Relaxed point defects in NaAlCdP2 (P2/m)

Each is one defect in a periodic cell, named by the atoms that it adds and removes. Nearby atoms may have rearranged, and its site needn't be the most stable one. Unless it was free, the lattice is the bulk crystal's, which may come from another functional.

One Cd vacancy (Al12Cd11Na12P24), relaxed in r2SCAN:
59
Lattice="-7.1411 0 7.0787 -7.3146 0 -7.3864 -14.4557 -12.213 -0.3077" pbc="T T T"
P -15.885 -6.173 -5.54
P -8.648 -2.03 -5.543
P -11.952 -4.071 -5.36
Cd -20.714 -10.178 -5.254
Al -16.885 -8.395 -4.978
Cd -13.354 -6.146 -4.998
Al -9.666 -4.071 -4.689
Al -9.728 -0.012 -4.686
Al -19.277 -12.046 -3.171
Al -19.277 -8.309 -3.171
Cd -22.918 -10.178 -2.904
Cd -15.544 -6.162 -2.873
Al -12.082 -4.071 -2.915
Cd -8.271 -2.022 -2.663
P -16.988 -11.365 -2.621
P -16.988 -8.99 -2.621
P -17.012 -4.071 -2.366
P -20.475 -10.178 -2.317
P -9.806 -0.056 -2.25
P -9.765 -4.071 -2.238
P -13.119 -6.141 -2.077
P -13.119 -2.001 -2.077
P -5.774 -1.98 -1.995
Na -25.376 -10.178 -0.633
Na -14.681 -12.001 -0.487
Na -14.681 -8.354 -0.487
Na -21.561 -8.134 -0.456
Na -18.112 -6.111 -0.267
Na -14.507 -4.071 -0.319
Na -18.284 -10.178 -0.219
Na -10.808 -6.143 -0.202
Na -10.808 -1.999 -0.202
Na -7.129 -4.071 -0.104
Na -7.105 -0.008 -0.148
Na -3.656 -2.031 0.041
P -22.965 -10.178 0.99
P -26.315 -12.178 1.484
P -15.789 -6.112 1.536
P -15.862 -10.178 1.552
P -19.138 -12.14 1.7
P -19.138 -8.215 1.7
P -11.859 -8.177 1.791
P -11.862 -4.071 1.829
P -8.571 -1.969 1.846
Al -24.026 -11.96 2.1
Cd -13.3 -6.146 2.111
Cd -13.3 -1.996 2.111
Cd -20.824 -10.178 2.353
Al -16.87 -8.13 2.393
Cd -6.04 -1.996 2.389
Al -9.618 -4.071 2.553
Al -19.216 -12.152 4.157
Al -19.216 -8.204 4.157
Al -11.97 -4.071 4.269
Cd -15.412 -6.12 4.416
Cd -8.229 -1.98 4.513
P -16.947 -8.086 4.829
P -20.311 -10.178 4.924
P -12.915 -6.162 5.083
